Relaxed structures: Im-3m Nb(100) on I41md NbP(001)

5 cells of Nb(100) on 5 of NbP(001), with [021] along [2-10]; the film is strained by +1.2% and +1.2% in the plane and −1.3% along its normal. The learned potential PET-MAD placed the film on the substrate, for up to three pairs of terminations. DFT then relaxed up to 6 Å on each side of the interface, with the rest of the substrate held and the rest of the film rigid, and the same atoms of each slab alone.

The interface (Nb60P25), relaxed in r2SCAN+rVV10:
85
Lattice="3.3343 6.6686 0 -6.6686 3.3343 0 0 0 38.4" pbc="T T F"
P -1.667 1.659 7.33
P -5.001 4.993 7.33
P -1.666 4.993 7.33
P 1.668 4.993 7.33
P -1.666 8.327 7.33
Nb -3.331 3.326 8.213
Nb 0.003 3.326 8.213
Nb -3.331 6.66 8.213
Nb 0.003 6.66 8.213
Nb -3.331 9.994 8.213
P 0.002 1.66 10.15
P -3.333 4.994 10.15
P 0.002 4.994 10.15
P -3.333 8.328 10.15
P 0.002 8.328 10.15
Nb -5 3.328 11.115
Nb -1.666 3.328 11.115
Nb -5 6.662 11.115
Nb -1.666 6.662 11.115
Nb 1.668 6.662 11.115
P 0 0 13.005
P -3.334 3.334 13.005
P 0 3.334 13.005
P -3.334 6.669 13.005
P 0 6.669 13.005
Nb -1.667 1.667 13.948
Nb -5.002 5.002 13.948
Nb -1.667 5.002 13.948
Nb 1.667 5.002 13.948
Nb -1.667 8.336 13.948
P -5.004 3.332 15.857
P -1.666 3.333 15.854
P 1.667 3.334 15.856
P -1.669 6.669 15.854
P 1.669 6.671 15.857
Nb -3.335 1.667 16.811
Nb 0.003 1.666 16.813
Nb -3.337 4.997 16.805
Nb 0.002 5.006 16.805
Nb -3.337 8.337 16.814
P -1.662 1.67 18.704
P -4.994 4.993 18.705
P -1.668 5 18.688
P 1.661 5.009 18.705
P -1.673 8.331 18.708
Nb 0 0.001 19.637
Nb -3.321 3.324 19.627
Nb 0.011 3.347 19.627
Nb -3.345 6.655 19.629
Nb -0.014 6.675 19.626
Nb -1.645 1.613 21.387
Nb -5.049 4.976 21.39
Nb -1.664 5.002 21.357
Nb 1.716 5.025 21.388
Nb -1.687 8.387 21.398
Nb -3.063 3.268 22.932
Nb 0.065 3.586 22.929
Nb -3.404 6.406 22.923
Nb -0.257 6.713 22.939
Nb -0.003 0.01 22.965
Nb 0.634 2.163 24.847
Nb -4.518 2.745 24.849
Nb -1.658 5.007 24.829
Nb 1.212 7.307 24.831
Nb -3.915 7.885 24.83
Nb -1.982 2.686 26.398
Nb -6.65 3.353 26.398
Nb 0.686 4.687 26.398
Nb -3.982 5.354 26.398
Nb -1.315 7.354 26.398
Nb 0.354 2.354 28.041
Nb -4.314 3.021 28.041
Nb -1.647 5.022 28.041
Nb 1.021 7.022 28.041
Nb -3.647 7.689 28.041
Nb -1.983 2.685 29.689
Nb -6.651 3.352 29.689
Nb 0.684 4.686 29.689
Nb -3.984 5.352 29.689
Nb -1.316 7.353 29.689
Nb 0.349 2.347 31.124
Nb -4.319 3.014 31.124
Nb -1.651 5.015 31.124
Nb 1.016 7.015 31.124
Nb -3.652 7.682 31.124

The strained slab of Im-3m Nb(100) alone (Nb35), relaxed in r2SCAN+rVV10:
35
Lattice="3.3343 6.6686 0 -6.6686 3.3343 0 0 0 23.04" pbc="T T F"
Nb 0.618 2.81 6.86
Nb -4.05 3.477 6.86
Nb -1.383 5.477 6.86
Nb 1.285 7.478 6.86
Nb -3.383 8.145 6.86
Nb -1.716 3.144 8.264
Nb -6.384 3.811 8.264
Nb 0.951 5.144 8.264
Nb -3.717 5.811 8.264
Nb -1.049 7.812 8.264
Nb 0.618 2.811 9.892
Nb -4.05 3.478 9.892
Nb -1.383 5.479 9.892
Nb 1.285 7.479 9.892
Nb -3.383 8.146 9.892
Nb -1.713 3.146 11.516
Nb -6.381 3.813 11.516
Nb 0.955 5.147 11.516
Nb -3.713 5.814 11.516
Nb -1.046 7.814 11.516
Nb 0.623 2.814 13.159
Nb -4.045 3.481 13.159
Nb -1.377 5.482 13.159
Nb 1.29 7.482 13.159
Nb -3.378 8.149 13.159
Nb -1.714 3.145 14.808
Nb -6.382 3.812 14.808
Nb 0.954 5.145 14.808
Nb -3.715 5.812 14.808
Nb -1.047 7.813 14.808
Nb 0.618 2.807 16.242
Nb -4.05 3.474 16.242
Nb -1.382 5.475 16.242
Nb 1.285 7.475 16.242
Nb -3.383 8.142 16.242
